Relaxed point defects in Sn2Ge9Si2 (P2221)

Each is one defect in a periodic cell, named by the atoms that it adds and removes. Nearby atoms may have rearranged, and its site needn't be the most stable one. Unless it was free, the lattice is the bulk crystal's, which may come from another functional.

One Sn vacancy (Ge72Si16Sn15, charge -2), relaxed in r2SCAN:
103
Lattice="11.395 0 0 5.6975 0 -11.3324 0 19.731 0" pbc="T T T"
Ge 7.197 4.292 -11.306
Ge 12.836 4.266 -11.255
Ge 9.997 7.004 -11.313
Ge 9.995 12.706 -11.325
Ge 15.691 12.702 -11.316
Sn 10.43 18.382 -10.881
Sn 16.124 18.4 -10.911
Si 8.567 5.676 -9.877
Si 14.27 5.674 -9.914
Ge 5.695 8.444 -9.908
Ge 11.413 8.465 -9.923
Ge 8.547 11.283 -9.922
Ge 14.247 11.294 -9.906
Si 5.702 14.128 -9.927
Si 11.394 14.121 -9.916
Ge 8.563 16.842 -9.921
Ge 14.251 16.863 -9.921
Ge 5.902 2.837 -9.796
Ge 11.42 2.798 -9.827
Sn 6.768 18.42 -8.878
Sn 12.463 18.427 -8.855
Ge 15.672 4.248 -8.537
Ge 9.982 4.287 -8.477
Ge 7.103 7.005 -8.484
Ge 12.844 7.046 -8.511
Ge 9.964 9.862 -8.499
Ge 15.663 9.868 -8.495
Ge 7.105 12.707 -8.521
Ge 12.799 12.713 -8.512
Ge 15.633 15.432 -8.456
Ge 9.945 15.428 -8.438
Sn 7.057 1.341 -7.843
Sn 12.049 1.265 -7.718
Ge 14.176 2.775 -7.214
Si 5.715 5.586 -7.066
Si 11.441 5.666 -7.114
Ge 8.554 8.426 -7.085
Ge 14.265 8.44 -7.08
Ge 5.7 11.279 -7.086
Ge 11.396 11.275 -7.081
Si 8.544 14.011 -7.089
Si 14.241 14.02 -7.08
Ge 5.712 16.846 -7.075
Ge 11.327 16.893 -7.039
Ge 9.007 2.883 -6.62
Sn 4.721 1.363 -6.105
Ge 12.821 4.249 -5.702
Ge 4.275 6.986 -5.673
Ge 9.996 7.017 -5.667
Ge 7.127 9.852 -5.674
Ge 12.831 9.856 -5.669
Ge 4.286 12.704 -5.652
Ge 9.988 12.709 -5.652
Ge 7.175 15.425 -5.696
Ge 12.841 15.451 -5.739
Ge 7.214 4.314 -5.594
Sn 10.142 18.759 -5.529
Sn 4.709 18.406 -5.233
Ge 10.969 2.883 -4.651
Ge 8.687 16.861 -4.371
Si 2.797 5.664 -4.272
Ge 5.669 8.454 -4.252
Ge 8.536 11.285 -4.255
Si 5.682 14.127 -4.256
Ge 2.814 16.892 -4.255
Ge 5.728 2.885 -4.224
Si 8.513 5.77 -4.203
Ge 11.393 8.455 -4.243
Ge 2.836 11.287 -4.248
Si 11.395 14.13 -4.249
Sn 12.199 18.38 -3.488
Sn 6.803 18.336 -3.277
Ge 4.225 4.306 -2.888
Ge 9.898 4.323 -2.891
Ge 7.091 12.712 -2.858
Ge 12.79 12.709 -2.853
Ge 12.797 7.005 -2.823
Ge 7.07 7.059 -2.793
Ge 4.243 9.861 -2.832
Ge 9.953 9.868 -2.831
Ge 4.211 15.443 -2.79
Ge 9.909 15.424 -2.791
Sn 12.215 1.36 -2.714
Sn 6.725 1.298 -2.382
Ge 2.743 2.848 -1.562
Ge 11.404 16.88 -1.475
Ge 8.567 2.879 -1.369
Si 5.693 5.602 -1.399
Si 11.391 5.598 -1.415
Ge 2.851 8.411 -1.407
Ge 8.547 8.445 -1.403
Ge 5.695 11.273 -1.43
Ge 11.399 11.269 -1.415
Si 2.847 14.009 -1.422
Si 8.549 13.996 -1.421
Ge 5.706 16.853 -1.427
Sn 4.604 1.337 -0.41
Sn 10.475 1.37 -0.38
Ge 1.465 15.445 -0.075
Ge 7.173 15.42 -0.057
Ge 9.985 7.007 -0.009
Ge 1.437 9.848 0
Ge 7.139 9.883 -0.003

One Sn vacancy (Ge72Si16Sn15, charge -3, atomic moments summing to 0.6 μB), relaxed in r2SCAN:
103
Lattice="11.395 0 0 5.6975 0 -11.3324 0 19.731 0" pbc="T T T"
Ge 7.191 4.289 -11.293
Ge 12.849 4.261 -11.256
Ge 9.995 6.995 -11.317
Ge 7.135 9.849 -11.331
Ge 9.992 12.708 -11.324
Ge 15.688 12.705 -11.317
Sn 10.426 18.393 -10.874
Sn 16.097 18.392 -10.933
Si 8.571 5.671 -9.871
Si 14.265 5.681 -9.912
Ge 5.698 8.447 -9.901
Ge 11.409 8.457 -9.919
Ge 8.545 11.285 -9.92
Ge 14.244 11.293 -9.907
Si 5.698 14.132 -9.927
Si 11.388 14.127 -9.915
Ge 8.545 16.86 -9.917
Ge 14.235 16.862 -9.92
Ge 5.838 2.835 -9.832
Ge 11.428 2.824 -9.811
Sn 6.727 18.433 -8.896
Sn 12.463 18.446 -8.847
Ge 9.943 4.272 -8.455
Ge 15.654 4.252 -8.537
Ge 7.102 6.998 -8.482
Ge 12.832 7.032 -8.499
Ge 9.959 9.859 -8.499
Ge 15.66 9.868 -8.49
Ge 7.102 12.71 -8.522
Ge 12.794 12.714 -8.513
Ge 15.625 15.434 -8.457
Ge 9.937 15.442 -8.44
Sn 7.014 1.36 -7.922
Sn 12.039 1.294 -7.707
Ge 14.164 2.796 -7.181
Si 5.719 5.574 -7.063
Si 11.436 5.638 -7.103
Ge 8.554 8.419 -7.082
Ge 14.263 8.432 -7.078
Ge 5.7 11.28 -7.084
Ge 11.393 11.273 -7.081
Si 8.541 14.018 -7.091
Si 14.236 14.022 -7.081
Ge 5.702 16.853 -7.081
Ge 11.321 16.907 -7.035
Ge 9.031 2.745 -6.643
Sn 4.714 1.367 -6.132
Ge 4.289 6.988 -5.671
Ge 9.997 7.003 -5.668
Ge 7.132 9.853 -5.675
Ge 12.832 9.855 -5.669
Ge 4.285 12.709 -5.653
Ge 9.987 12.713 -5.654
Ge 7.173 15.437 -5.7
Ge 12.837 15.458 -5.74
Ge 7.251 4.268 -5.646
Ge 12.828 4.258 -5.649
Sn 10.167 18.785 -5.508
Sn 4.696 18.416 -5.239
Ge 11.028 2.832 -4.607
Ge 8.688 16.879 -4.377
Ge 5.729 2.887 -4.255
Si 2.818 5.676 -4.263
Ge 8.538 11.288 -4.256
Si 5.683 14.134 -4.258
Si 11.394 14.133 -4.252
Ge 2.81 16.896 -4.253
Si 8.523 5.731 -4.22
Ge 11.393 8.449 -4.245
Ge 5.681 8.451 -4.25
Ge 2.838 11.287 -4.249
Sn 12.224 18.41 -3.456
Sn 6.794 18.346 -3.282
Ge 4.233 4.296 -2.886
Ge 9.939 4.312 -2.897
Ge 7.091 12.714 -2.859
Ge 12.789 12.71 -2.854
Ge 7.085 7.036 -2.806
Ge 12.8 7.006 -2.82
Ge 4.248 9.859 -2.833
Ge 9.954 9.865 -2.833
Ge 4.209 15.448 -2.792
Ge 9.905 15.429 -2.8
Sn 12.272 1.39 -2.667
Sn 6.723 1.316 -2.406
Ge 2.781 2.844 -1.514
Ge 11.4 16.876 -1.481
Ge 8.568 2.883 -1.396
Si 5.701 5.594 -1.401
Si 11.394 5.601 -1.406
Ge 2.855 8.414 -1.407
Ge 8.548 8.437 -1.407
Ge 5.696 11.274 -1.428
Ge 11.397 11.269 -1.415
Si 2.846 14.012 -1.423
Si 8.547 14.002 -1.423
Ge 5.7 16.862 -1.425
Sn 4.647 1.355 -0.385
Sn 10.453 1.361 -0.407
Ge 1.463 15.449 -0.075
Ge 7.165 15.422 -0.058
Ge 9.991 7.012 -0.002
Ge 7.138 9.875 -0.004

One Ge vacancy (Ge71Si16Sn16, charge +2), loosely relaxed in r2SCAN:
103
Lattice="11.395 0 0 5.6975 0 -11.3324 0 19.731 0" pbc="T T T"
Ge 7.164 4.302 -11.284
Ge 12.862 4.33 -11.287
Ge 9.959 7.063 -11.325
Ge 12.83 9.863 -11.331
Ge 15.709 12.681 -11.283
Sn 10.416 18.387 -10.915
Sn 16.067 18.39 -10.926
Ge 5.718 8.519 -9.958
Ge 8.482 11.218 -9.994
Ge 5.692 2.888 -9.909
Ge 11.404 2.885 -9.919
Si 8.551 5.714 -9.922
Si 14.254 5.731 -9.9
Ge 11.402 8.441 -9.909
Ge 14.232 11.286 -9.905
Si 5.694 14.13 -9.92
Si 11.374 14.097 -9.914
Ge 14.242 16.833 -9.915
Ge 8.559 16.857 -9.93
Sn 6.719 18.397 -8.926
Sn 12.431 18.39 -8.893
Ge 9.93 4.301 -8.547
Ge 15.621 4.313 -8.54
Ge 12.803 7.023 -8.481
Ge 7.126 7.052 -8.513
Ge 9.919 9.828 -8.528
Ge 15.659 9.88 -8.496
Ge 7.056 12.674 -8.547
Ge 12.781 12.71 -8.514
Ge 9.926 15.423 -8.453
Ge 15.622 15.426 -8.446
Sn 6.716 1.34 -8.089
Sn 12.416 1.345 -8.087
Ge 8.547 2.873 -7.087
Ge 14.236 2.894 -7.068
Si 5.687 5.635 -7.1
Si 11.394 5.608 -7.078
Ge 8.543 8.419 -7.069
Ge 14.245 8.418 -7.081
Ge 5.698 11.26 -7.066
Ge 11.373 11.272 -7.109
Si 8.559 13.971 -7.118
Si 14.246 13.999 -7.087
Ge 5.697 16.849 -7.095
Ge 11.398 16.829 -7.07
Sn 4.666 1.346 -6.076
Sn 10.375 1.341 -6.07
Ge 4.296 7.03 -5.672
Ge 9.992 7.017 -5.671
Ge 12.821 9.865 -5.685
Ge 4.296 12.712 -5.656
Ge 9.991 12.697 -5.658
Ge 7.163 15.409 -5.746
Ge 12.871 15.405 -5.703
Ge 7.174 4.322 -5.64
Ge 12.86 4.33 -5.593
Ge 7.146 9.861 -5.645
Sn 4.682 18.394 -5.257
Sn 10.377 18.392 -5.254
Ge 5.689 2.907 -4.266
Ge 11.395 8.447 -4.252
Ge 2.851 11.286 -4.271
Si 5.705 14.114 -4.262
Ge 8.559 16.822 -4.268
Ge 11.389 2.891 -4.249
Si 2.858 5.75 -4.218
Si 8.541 5.72 -4.25
Ge 5.693 8.446 -4.241
Ge 8.569 11.291 -4.232
Si 11.389 14.085 -4.236
Ge 2.852 16.851 -4.25
Sn 6.732 18.39 -3.262
Sn 12.413 18.399 -3.256
Ge 4.22 4.312 -2.869
Ge 9.92 4.311 -2.883
Ge 7.115 12.708 -2.855
Ge 7.088 7.024 -2.819
Ge 12.782 7.071 -2.778
Ge 9.993 9.844 -2.799
Ge 4.242 9.885 -2.825
Ge 1.429 12.672 -2.818
Ge 4.244 15.431 -2.791
Ge 9.937 15.41 -2.781
Sn 6.736 1.353 -2.461
Sn 12.408 1.348 -2.422
Ge 2.851 2.867 -1.409
Ge 8.539 2.894 -1.423
Si 5.676 5.634 -1.422
Si 11.396 5.611 -1.419
Ge 8.538 8.425 -1.419
Ge 5.713 11.266 -1.436
Si 2.853 14.017 -1.431
Si 8.573 13.974 -1.427
Ge 5.725 16.833 -1.428
Ge 11.395 16.848 -1.428
Ge 2.788 8.556 -1.336
Ge 11.477 11.19 -1.317
Sn 4.703 1.334 -0.425
Sn 10.358 1.349 -0.397
Ge 1.469 15.432 -0.059
Ge 7.175 15.395 -0.051
Ge 10.01 7.043 -0.036
Ge 4.278 12.682 -0.035

One Ge vacancy (Ge71Si16Sn16, charge -2), loosely relaxed in r2SCAN:
103
Lattice="11.395 0 0 5.6975 0 -11.3324 0 19.731 0" pbc="T T T"
Ge 7.167 4.297 -11.295
Ge 12.85 4.29 -11.286
Ge 7.123 9.878 -11.33
Ge 9.996 12.741 -11.321
Ge 15.654 12.726 -11.325
Ge 7.254 15.601 -11.163
Sn 16.082 18.383 -11.046
Sn 9.985 18.184 -10.42
Si 5.689 14.13 -9.958
Ge 5.724 2.873 -9.897
Ge 11.369 2.872 -9.923
Si 8.544 5.715 -9.919
Si 14.24 5.709 -9.916
Ge 5.696 8.458 -9.908
Ge 11.389 8.458 -9.923
Ge 8.538 11.318 -9.921
Ge 14.24 11.295 -9.92
Si 11.397 14.13 -9.879
Ge 14.241 16.899 -9.922
Sn 7.105 18.174 -9.419
Sn 12.407 18.385 -8.79
Ge 9.83 15.602 -8.681
Ge 9.924 4.305 -8.538
Ge 15.634 4.301 -8.545
Ge 7.106 7.024 -8.483
Ge 12.798 7.029 -8.487
Ge 9.961 9.887 -8.512
Ge 15.654 9.876 -8.501
Ge 7.09 12.745 -8.513
Ge 12.827 12.729 -8.512
Ge 4.276 15.466 -8.483
Sn 6.819 1.184 -8.223
Sn 12.417 1.36 -8.075
Ge 5.938 16.878 -7.282
Si 8.607 14.083 -7.169
Ge 8.515 2.851 -7.12
Ge 14.28 2.857 -7.068
Si 5.701 5.608 -7.073
Si 11.402 5.609 -7.083
Ge 14.246 8.447 -7.078
Ge 8.555 8.451 -7.09
Ge 5.702 11.29 -7.086
Ge 11.417 11.283 -7.092
Si 14.279 14.054 -7.087
Ge 11.333 16.765 -7.053
Sn 4.777 1.308 -6.16
Sn 10.36 1.343 -6.07
Ge 4.293 7.023 -5.672
Ge 9.994 7.026 -5.682
Ge 7.134 9.877 -5.67
Ge 12.837 9.881 -5.656
Ge 4.299 12.73 -5.651
Ge 9.996 12.733 -5.706
Ge 7.203 15.428 -5.739
Ge 12.862 15.415 -5.701
Ge 7.169 4.28 -5.62
Ge 12.876 4.295 -5.619
Sn 4.792 18.343 -5.39
Sn 10.348 18.385 -5.235
Si 8.543 5.716 -4.262
Ge 11.391 8.467 -4.251
Ge 8.547 11.325 -4.274
Si 11.391 14.1 -4.251
Si 5.693 14.152 -4.252
Ge 2.899 16.871 -4.323
Ge 5.699 2.842 -4.248
Ge 11.396 2.881 -4.245
Si 2.847 5.715 -4.241
Ge 5.694 8.467 -4.249
Ge 2.841 11.328 -4.233
Ge 8.491 16.872 -4.186
Sn 12.437 18.386 -3.272
Sn 6.598 18.345 -3.118
Ge 4.224 4.283 -2.884
Ge 9.912 4.302 -2.884
Ge 7.092 12.729 -2.858
Ge 7.098 7.024 -2.827
Ge 12.788 7.026 -2.821
Ge 4.254 9.881 -2.836
Ge 9.945 9.881 -2.847
Ge 12.787 12.733 -2.797
Ge 4.185 15.431 -2.767
Ge 9.92 15.415 -2.806
Sn 12.437 1.342 -2.425
Sn 6.634 1.309 -2.343
Ge 11.448 16.765 -1.457
Ge 2.889 2.849 -1.378
Ge 8.523 2.855 -1.428
Si 5.696 5.603 -1.426
Si 11.389 5.606 -1.416
Ge 2.841 8.448 -1.418
Ge 8.542 8.444 -1.423
Ge 5.688 11.292 -1.422
Ge 11.367 11.283 -1.413
Si 8.51 14.05 -1.421
Si 2.791 14.081 -1.336
Ge 5.448 16.883 -1.224
Sn 10.384 1.36 -0.416
Sn 4.592 1.187 -0.279
Ge 4.287 7.021 -0.019
Ge 9.985 7.023 -0.01
Ge 7.129 9.873 -0.007
Ge 7.112 15.464 -0.031

One Ge vacancy (Ge71Si16Sn16, charge -4), loosely relaxed in r2SCAN:
103
Lattice="11.395 0 0 5.6975 0 -11.3324 0 19.731 0" pbc="T T T"
Ge 7.18 4.281 -11.296
Ge 12.859 4.293 -11.28
Ge 15.69 12.731 -11.318
Ge 9.99 12.752 -11.317
Ge 7.291 15.637 -11.169
Sn 16.179 18.385 -10.826
Sn 9.893 18.121 -10.685
Si 5.71 14.162 -9.95
Ge 5.719 2.862 -9.902
Ge 11.381 2.866 -9.921
Si 8.546 5.71 -9.919
Si 14.245 5.716 -9.915
Ge 5.699 8.466 -9.915
Ge 11.388 8.465 -9.914
Ge 8.536 11.325 -9.919
Ge 14.239 11.312 -9.92
Si 11.366 14.169 -9.877
Ge 14.241 16.872 -9.922
Sn 7.209 18.098 -9.168
Sn 12.306 18.39 -9.017
Ge 9.769 15.641 -8.667
Ge 15.63 4.297 -8.553
Ge 9.916 4.287 -8.539
Ge 7.101 7.022 -8.49
Ge 12.793 7.024 -8.487
Ge 9.949 9.884 -8.508
Ge 15.651 9.88 -8.504
Ge 12.786 12.732 -8.516
Ge 7.092 12.752 -8.511
Ge 15.622 15.428 -8.454
Sn 6.74 1.154 -8.182
Sn 12.431 1.322 -8.095
Si 8.598 14.091 -7.155
Ge 5.785 16.885 -7.199
Ge 8.484 2.829 -7.136
Ge 14.262 2.86 -7.079
Si 5.698 5.606 -7.082
Si 11.393 5.599 -7.081
Ge 8.548 8.444 -7.09
Ge 14.242 8.447 -7.082
Ge 5.702 11.291 -7.089
Ge 11.395 11.288 -7.086
Si 14.241 14.021 -7.079
Ge 11.372 16.809 -7.134
Sn 4.725 1.326 -6.101
Sn 10.359 1.34 -6.086
Ge 4.293 7.022 -5.677
Ge 9.994 7.026 -5.68
Ge 7.135 9.877 -5.67
Ge 12.832 9.882 -5.661
Ge 4.293 12.718 -5.65
Ge 9.984 12.751 -5.685
Ge 7.151 15.43 -5.746
Ge 12.859 15.452 -5.721
Ge 7.174 4.287 -5.63
Ge 12.87 4.292 -5.62
Sn 4.727 18.373 -5.301
Sn 10.387 18.373 -5.276
Si 8.546 5.715 -4.26
Ge 11.392 8.468 -4.251
Ge 8.549 11.32 -4.265
Si 11.39 14.141 -4.252
Ge 2.877 16.868 -4.259
Ge 8.513 16.865 -4.253
Ge 5.7 2.875 -4.248
Ge 11.4 2.868 -4.245
Si 2.849 5.712 -4.246
Ge 5.695 8.468 -4.248
Ge 2.837 11.324 -4.236
Si 5.692 14.138 -4.249
Sn 6.667 18.376 -3.211
Sn 12.395 18.37 -3.233
Ge 4.223 4.289 -2.873
Ge 9.924 4.301 -2.885
Ge 7.092 12.716 -2.852
Ge 7.1 7.023 -2.824
Ge 12.795 7.027 -2.824
Ge 4.253 9.881 -2.833
Ge 9.952 9.883 -2.84
Ge 12.802 12.761 -2.816
Ge 4.233 15.435 -2.76
Ge 9.915 15.448 -2.792
Sn 6.69 1.329 -2.404
Sn 12.438 1.334 -2.408
Ge 2.92 2.826 -1.367
Ge 8.543 2.866 -1.421
Si 5.699 5.604 -1.417
Si 11.404 5.598 -1.418
Ge 2.846 8.443 -1.416
Ge 8.549 8.44 -1.418
Ge 5.685 11.292 -1.41
Ge 11.389 11.295 -1.421
Si 8.539 14.022 -1.426
Ge 11.401 16.801 -1.38
Si 2.797 14.097 -1.342
Ge 5.606 16.891 -1.314
Sn 10.367 1.322 -0.401
Sn 4.679 1.164 -0.327
Ge 7.152 15.427 -0.052
Ge 4.292 7.021 -0.012
Ge 9.999 7.019 -0.012
Ge 1.436 9.882 -0.004
Ge 7.133 9.874 -0.002

One Ge vacancy (Ge71Si16Sn16, charge +1, atomic moments summing to 0.6 μB), loosely relaxed in r2SCAN:
103
Lattice="11.395 0 0 5.6975 0 -11.3324 0 19.731 0" pbc="T T T"
Ge 7.156 4.318 -11.293
Ge 12.837 4.342 -11.288
Ge 15.745 12.635 -11.306
Ge 9.991 12.686 -11.308
Sn 10.419 18.378 -10.918
Sn 16.082 18.395 -10.923
Ge 5.738 8.6 -10.085
Ge 8.506 11.17 -9.997
Ge 5.693 2.896 -9.913
Ge 11.387 2.883 -9.928
Si 8.538 5.736 -9.928
Si 14.245 5.738 -9.915
Ge 11.387 8.455 -9.907
Ge 14.238 11.286 -9.91
Si 5.717 14.09 -9.918
Si 11.398 14.106 -9.91
Ge 14.264 16.83 -9.912
Ge 8.564 16.851 -9.924
Sn 6.732 18.398 -8.914
Sn 12.439 18.376 -8.883
Ge 9.921 4.311 -8.555
Ge 15.622 4.328 -8.551
Ge 7.101 7.109 -8.563
Ge 12.797 7.031 -8.492
Ge 9.954 9.877 -8.499
Ge 15.672 9.875 -8.527
Ge 7.118 12.662 -8.544
Ge 12.797 12.712 -8.506
Ge 9.935 15.42 -8.446
Ge 15.641 15.405 -8.448
Sn 6.711 1.346 -8.089
Sn 12.419 1.352 -8.093
Ge 8.542 2.882 -7.091
Ge 14.24 2.905 -7.075
Si 11.391 5.611 -7.089
Si 5.688 5.671 -7.123
Ge 8.542 8.44 -7.093
Ge 14.25 8.435 -7.1
Ge 5.704 11.262 -7.09
Ge 11.402 11.272 -7.084
Si 8.565 13.972 -7.103
Si 14.257 13.996 -7.077
Ge 5.71 16.837 -7.092
Ge 11.4 16.818 -7.052
Sn 4.661 1.344 -6.078
Sn 10.373 1.346 -6.074
Ge 7.158 4.337 -5.658
Ge 4.284 7.04 -5.678
Ge 9.979 7.023 -5.691
Ge 7.127 9.863 -5.657
Ge 12.837 9.868 -5.671
Ge 4.306 12.704 -5.653
Ge 7.178 15.405 -5.735
Ge 12.875 15.389 -5.68
Ge 12.854 4.331 -5.6
Ge 10 12.694 -5.644
Sn 4.68 18.384 -5.259
Sn 10.385 18.392 -5.242
Ge 5.679 2.917 -4.273
Ge 11.382 2.897 -4.251
Si 8.531 5.724 -4.263
Ge 11.381 8.446 -4.266
Ge 2.861 11.281 -4.251
Si 5.711 14.109 -4.252
Ge 8.563 16.822 -4.258
Si 2.843 5.756 -4.225
Ge 5.676 8.453 -4.237
Ge 8.557 11.279 -4.242
Si 11.4 14.057 -4.202
Ge 2.856 16.841 -4.232
Sn 6.733 18.389 -3.258
Sn 12.422 18.399 -3.241
Ge 4.207 4.319 -2.873
Ge 9.909 4.318 -2.888
Ge 7.074 7.024 -2.827
Ge 12.783 7.085 -2.784
Ge 4.233 9.882 -2.8
Ge 9.973 9.851 -2.813
Ge 1.413 12.615 -2.768
Ge 7.115 12.698 -2.847
Ge 4.239 15.408 -2.774
Ge 9.94 15.401 -2.772
Sn 6.725 1.361 -2.464
Sn 12.398 1.35 -2.424
Ge 2.836 2.874 -1.414
Ge 8.525 2.907 -1.422
Si 11.385 5.621 -1.433
Si 5.65 5.654 -1.423
Ge 8.526 8.419 -1.437
Ge 5.702 11.27 -1.415
Si 2.858 13.98 -1.405
Si 8.589 13.953 -1.416
Ge 5.735 16.819 -1.424
Ge 11.403 16.838 -1.419
Ge 2.702 8.611 -1.318
Ge 11.501 11.026 -1.271
Sn 4.684 1.332 -0.433
Sn 10.351 1.359 -0.401
Ge 1.477 15.417 -0.052
Ge 9.999 7.049 -0.037
Ge 4.226 7.102 -0.006
Ge 7.133 9.863 -0.001
Ge 7.199 15.39 -0.045

One Ge vacancy (Ge71Si16Sn16, charge -1, atomic moments summing to 0.6 μB), loosely relaxed in r2SCAN:
103
Lattice="11.395 0 0 5.6975 0 -11.3324 0 19.731 0" pbc="T T T"
Ge 7.166 4.307 -11.293
Ge 12.859 4.3 -11.285
Ge 7.124 9.877 -11.329
Ge 15.65 12.718 -11.322
Ge 7.287 15.55 -11.15
Sn 16.15 18.37 -11.012
Sn 9.972 18.323 -10.527
Si 5.687 14.123 -9.964
Ge 5.732 2.882 -9.892
Ge 11.373 2.894 -9.916
Si 8.54 5.721 -9.916
Si 14.241 5.719 -9.915
Ge 5.694 8.462 -9.909
Ge 11.383 8.454 -9.923
Ge 8.54 11.312 -9.92
Ge 14.232 11.285 -9.927
Si 11.403 14.114 -9.924
Ge 14.255 16.913 -9.925
Sn 7.168 18.234 -9.331
Sn 12.371 18.391 -8.848
Ge 9.872 15.479 -8.59
Ge 9.919 4.315 -8.533
Ge 15.629 4.305 -8.548
Ge 7.1 7.029 -8.483
Ge 12.792 7.029 -8.487
Ge 9.956 9.879 -8.511
Ge 15.646 9.873 -8.5
Ge 7.07 12.723 -8.522
Ge 12.819 12.723 -8.516
Ge 4.281 15.46 -8.483
Sn 6.817 1.205 -8.208
Sn 12.404 1.363 -8.081
Ge 5.944 16.873 -7.276
Ge 8.512 2.863 -7.119
Ge 14.273 2.86 -7.072
Si 5.699 5.608 -7.077
Si 11.398 5.615 -7.081
Ge 8.551 8.448 -7.087
Ge 14.242 8.443 -7.083
Ge 5.692 11.279 -7.085
Ge 11.408 11.28 -7.097
Si 8.564 14.028 -7.134
Si 14.269 14.052 -7.095
Ge 11.327 16.806 -7.065
Sn 4.771 1.317 -6.158
Sn 10.35 1.354 -6.066
Ge 4.293 7.024 -5.678
Ge 9.992 7.028 -5.677
Ge 7.128 9.872 -5.669
Ge 12.833 9.875 -5.665
Ge 4.29 12.726 -5.653
Ge 9.996 12.711 -5.685
Ge 7.192 15.422 -5.725
Ge 12.841 15.408 -5.713
Ge 7.17 4.29 -5.62
Ge 12.875 4.301 -5.619
Sn 4.795 18.345 -5.398
Sn 10.341 18.394 -5.224
Ge 5.698 2.855 -4.254
Si 8.541 5.721 -4.255
Ge 11.389 8.469 -4.251
Ge 8.538 11.311 -4.262
Si 11.388 14.095 -4.25
Ge 2.898 16.861 -4.339
Ge 11.397 2.888 -4.241
Si 2.849 5.721 -4.245
Ge 5.693 8.461 -4.25
Ge 2.838 11.313 -4.243
Si 5.685 14.144 -4.248
Ge 8.499 16.858 -4.174
Sn 12.448 18.38 -3.269
Sn 6.596 18.344 -3.126
Ge 4.224 4.291 -2.884
Ge 9.913 4.308 -2.878
Ge 7.089 12.728 -2.853
Ge 7.095 7.024 -2.823
Ge 12.79 7.03 -2.823
Ge 4.253 9.874 -2.842
Ge 9.944 9.875 -2.84
Ge 12.787 12.715 -2.813
Ge 4.175 15.421 -2.771
Ge 9.942 15.415 -2.788
Sn 6.653 1.319 -2.364
Sn 12.44 1.342 -2.423
Ge 2.881 2.863 -1.382
Ge 8.533 2.856 -1.419
Si 5.694 5.606 -1.421
Si 11.39 5.616 -1.415
Ge 2.839 8.45 -1.42
Ge 8.539 8.441 -1.42
Ge 5.691 11.279 -1.425
Ge 11.366 11.28 -1.412
Si 8.517 14.049 -1.419
Si 2.784 14.058 -1.352
Ge 11.497 16.755 -1.436
Ge 5.438 16.888 -1.239
Sn 10.396 1.355 -0.4
Sn 4.622 1.248 -0.307
Ge 4.281 7.022 -0.019
Ge 9.986 7.029 -0.009
Ge 7.122 9.863 -0.007
Ge 4.288 12.723 -0.009
Ge 7.112 15.48 -0.045

One Ge vacancy (Ge71Si16Sn16, charge -3, atomic moments summing to 0.6 μB), loosely relaxed in r2SCAN:
103
Lattice="11.395 0 0 5.6975 0 -11.3324 0 19.731 0" pbc="T T T"
Ge 7.172 4.29 -11.297
Ge 12.856 4.294 -11.283
Ge 9.992 12.746 -11.317
Ge 15.668 12.728 -11.322
Ge 7.266 15.611 -11.167
Sn 16.128 18.384 -10.944
Sn 9.961 18.179 -10.548
Si 5.696 14.141 -9.955
Ge 5.723 2.868 -9.901
Ge 11.377 2.872 -9.921
Si 8.546 5.712 -9.92
Si 14.244 5.715 -9.916
Ge 5.699 8.464 -9.912
Ge 11.39 8.461 -9.918
Ge 8.536 11.323 -9.918
Ge 14.24 11.302 -9.919
Si 11.383 14.144 -9.874
Ge 14.242 16.888 -9.921
Sn 7.147 18.134 -9.311
Sn 12.359 18.385 -8.892
Ge 9.8 15.615 -8.675
Ge 15.633 4.3 -8.551
Ge 9.921 4.297 -8.538
Ge 7.104 7.023 -8.488
Ge 12.797 7.027 -8.486
Ge 9.954 9.884 -8.511
Ge 15.654 9.878 -8.502
Ge 7.09 12.749 -8.511
Ge 12.808 12.726 -8.512
Ge 15.647 15.446 -8.47
Sn 6.787 1.169 -8.209
Sn 12.425 1.342 -8.086
Si 8.606 14.082 -7.161
Ge 5.866 16.875 -7.239
Ge 8.501 2.841 -7.13
Ge 14.274 2.857 -7.074
Si 5.701 5.607 -7.079
Si 11.398 5.606 -7.083
Ge 8.55 8.448 -7.089
Ge 14.245 8.449 -7.08
Ge 5.702 11.291 -7.087
Ge 11.405 11.283 -7.088
Si 14.261 14.037 -7.084
Ge 11.349 16.782 -7.089
Sn 4.758 1.316 -6.139
Sn 10.36 1.344 -6.078
Ge 4.294 7.023 -5.676
Ge 9.994 7.027 -5.681
Ge 7.134 9.877 -5.668
Ge 12.835 9.882 -5.658
Ge 4.295 12.724 -5.651
Ge 9.991 12.739 -5.694
Ge 7.182 15.425 -5.74
Ge 12.86 15.431 -5.711
Ge 7.173 4.283 -5.626
Ge 12.875 4.294 -5.621
Sn 4.762 18.358 -5.349
Sn 10.366 18.377 -5.255
Ge 5.7 2.857 -4.252
Si 8.544 5.716 -4.261
Ge 11.391 8.468 -4.251
Ge 8.548 11.322 -4.267
Si 5.693 14.143 -4.25
Si 11.39 14.119 -4.251
Ge 2.888 16.87 -4.294
Ge 11.4 2.875 -4.245
Si 2.848 5.716 -4.245
Ge 5.694 8.468 -4.248
Ge 2.839 11.326 -4.233
Ge 8.499 16.868 -4.214
Sn 12.416 18.375 -3.251
Sn 6.629 18.361 -3.159
Ge 4.225 4.287 -2.882
Ge 9.918 4.302 -2.884
Ge 7.092 12.722 -2.852
Ge 7.098 7.023 -2.825
Ge 12.792 7.028 -2.822
Ge 4.253 9.881 -2.833
Ge 9.948 9.882 -2.842
Ge 12.792 12.745 -2.807
Ge 4.204 15.429 -2.765
Ge 9.915 15.429 -2.799
Sn 6.66 1.321 -2.373
Sn 12.438 1.339 -2.415
Ge 2.904 2.842 -1.375
Ge 8.531 2.862 -1.425
Si 5.697 5.603 -1.422
Si 11.396 5.604 -1.417
Ge 2.843 8.447 -1.416
Ge 8.545 8.443 -1.421
Ge 5.685 11.292 -1.413
Ge 11.375 11.29 -1.415
Si 8.52 14.039 -1.42
Ge 11.423 16.778 -1.421
Si 2.791 14.085 -1.338
Ge 5.52 16.883 -1.269
Sn 10.373 1.343 -0.408
Sn 4.636 1.188 -0.307
Ge 4.29 7.023 -0.016
Ge 9.993 7.023 -0.011
Ge 1.43 9.883 0.001
Ge 7.131 9.874 -0.005
Ge 7.128 15.448 -0.035
